Relaxed structures from a DFT study of a free-standing (011) film of 8 cation layers cut from monoclinic (P21/c) ZrO2; with 3 × (O added as a peroxide) on each face per 38 Å² cell

They can include metastable forms, forms that only their symmetry keeps from distorting, and reference structures, such as a clean host or a free molecule. Many lattices were held, and may come from another functional. Learned potentials proposed many of the starting structures, and made any amorphous part.

A film (38 O and 16 Zr atoms), relaxed in r2SCAN+rVV10:
54
Lattice="5.1297 0 0 0.84 7.3948 0 0 0 29.5" pbc="T T F"
O 2.099 2.581 7.024
O 0.795 2.653 7.725
O 4.074 6.903 7.684
O 3.979 0.697 8.078
O 4.255 4.286 8.344
O 1.641 6.288 8.301
Zr 2.086 4.252 8.398
Zr 1.902 0.911 8.5
O 3.727 4.986 9.546
O 2.694 2.581 9.584
Zr 5.211 6.633 9.639
O 0.276 1.121 10.067
O 0.992 4.563 10.192
O 2.581 0.051 10.313
Zr 4.554 3.066 10.265
O 3.535 3.794 11.83
O 5.799 6.564 11.784
Zr 1.406 0.681 11.905
O 0.682 2.72 12.06
Zr 1.735 4.686 12.277
O 3.144 1.254 12.845
O 2.937 6.272 12.872
Zr 4.265 2.823 13.585
O 5.344 4.797 13.782
Zr 4.701 6.828 13.781
O 0.304 0.924 13.908
O 2.491 3.743 14.126
O 2.757 0.073 15.375
O 4.943 2.891 15.593
Zr 1.387 4.382 15.719
O 0.743 6.413 15.718
Zr 0.982 0.991 15.915
O 3.151 4.938 16.626
O 2.102 2.561 16.658
Zr 4.352 6.525 17.222
O 4.565 1.097 17.44
Zr 3.84 3.136 17.597
O 1.711 0.021 17.671
O 5.417 4.65 17.716
Zr 0.692 0.754 19.233
O 2.666 3.774 19.186
O 5.093 6.654 19.308
O 4.97 2.7 19.433
O 2.553 1.243 19.914
Zr 0.874 4.586 19.861
O 2.358 6.234 19.957
Zr 3.344 2.913 20.999
Zr 3.999 6.969 21.103
O 4.445 4.932 21.2
O 1.83 6.935 21.158
O 1.266 3.127 21.421
O 4.45 1.172 21.777
O 2.011 4.316 21.815
O 3.144 1.246 22.476

A film (38 O and 16 Zr atoms), relaxed in r2SCAN+rVV10:
54
Lattice="5.1297 0 0 0.84 7.3948 0 0 0 29.4" pbc="T T F"
O 1.656 5.605 6.979
O 1.85 2.592 7.072
O 4.019 6.893 7.645
O 0.671 2.699 7.968
O 3.937 0.648 8.111
O 1.614 6.33 8.266
Zr 2.203 4.256 8.419
Zr 1.883 0.938 8.497
O 4.058 4.692 9.054
O 2.81 2.483 9.552
Zr 5.05 6.502 9.629
O 0.289 1.045 10.064
Zr 4.649 3.037 10.211
O 1.122 4.585 10.195
O 3.328 7.248 10.286
O 3.593 3.843 11.74
O 5.75 6.523 11.78
Zr 1.368 0.648 11.894
O 0.714 2.705 12.017
Zr 1.762 4.677 12.249
O 3.154 1.238 12.748
O 2.906 6.266 12.896
Zr 4.264 2.815 13.519
Zr 4.701 6.807 13.737
O 5.347 4.773 13.759
O 0.299 0.917 13.854
O 2.496 3.703 14.072
O 2.766 0.098 15.332
O 4.936 2.87 15.536
Zr 1.379 4.369 15.669
O 0.742 6.409 15.667
Zr 0.979 0.984 15.868
O 2.088 2.559 16.622
O 3.152 4.933 16.557
Zr 4.347 6.522 17.17
O 4.561 1.091 17.395
Zr 3.837 3.129 17.54
O 1.704 0.009 17.621
O 5.415 4.644 17.657
O 2.666 3.774 19.131
Zr 0.688 0.749 19.184
O 5.091 6.645 19.256
O 4.968 2.698 19.378
Zr 0.873 4.581 19.807
O 2.551 1.237 19.859
O 2.356 6.229 19.907
Zr 3.343 2.909 20.944
O 4.444 4.926 21.148
O 1.83 6.93 21.108
Zr 3.997 6.963 21.05
O 1.265 3.121 21.366
O 4.449 1.168 21.72
O 2.009 4.31 21.761
O 3.145 1.241 22.421

A film (38 O and 16 Zr atoms), relaxed in r2SCAN+rVV10:
54
Lattice="5.1297 0 0 0.84 7.3948 0 0 0 29.4" pbc="T T F"
O 1.657 5.583 6.978
O 1.845 2.569 7.074
O 4.019 6.872 7.647
O 0.668 2.678 7.972
O 3.936 0.628 8.113
O 1.613 6.309 8.264
Zr 2.202 4.235 8.42
Zr 1.881 0.916 8.5
O 4.058 4.671 9.052
O 2.809 2.462 9.553
Zr 5.049 6.482 9.63
O 0.288 1.02 10.066
Zr 4.65 3.016 10.208
O 1.121 4.568 10.195
O 3.326 7.223 10.289
O 3.596 3.825 11.738
O 5.75 6.503 11.787
Zr 1.368 0.628 11.899
O 0.714 2.685 12.01
Zr 1.764 4.653 12.249
O 3.16 1.214 12.739
O 2.903 6.244 12.91
Zr 4.264 2.797 13.516
Zr 4.705 6.793 13.737
O 5.346 4.751 13.758
O 0.301 0.91 13.861
O 2.487 3.658 14.065
O 2.754 0.103 15.336
O 4.941 2.852 15.54
O 0.736 6.406 15.642
Zr 1.377 4.364 15.663
Zr 0.978 0.966 15.885
O 3.179 4.913 16.491
O 2.081 2.548 16.662
Zr 4.318 6.503 17.151
O 4.528 1.078 17.391
Zr 3.874 3.134 17.502
O 5.461 4.654 17.614
O 2.486 7.332 17.663
O 2.757 3.934 19.112
Zr 0.593 0.748 19.193
O 4.962 6.589 19.205
O 4.954 2.742 19.335
O 2.434 1.3 19.847
Zr 1.034 4.676 19.77
O 2.024 6.487 20.349
Zr 3.361 2.846 20.901
Zr 3.881 6.921 20.98
O 4.47 4.847 21.136
O 1.306 3.135 21.288
O 4.573 1.084 21.429
O 2.063 4.285 21.754
O 3.396 1.192 22.327
O 4.427 5.573 22.422
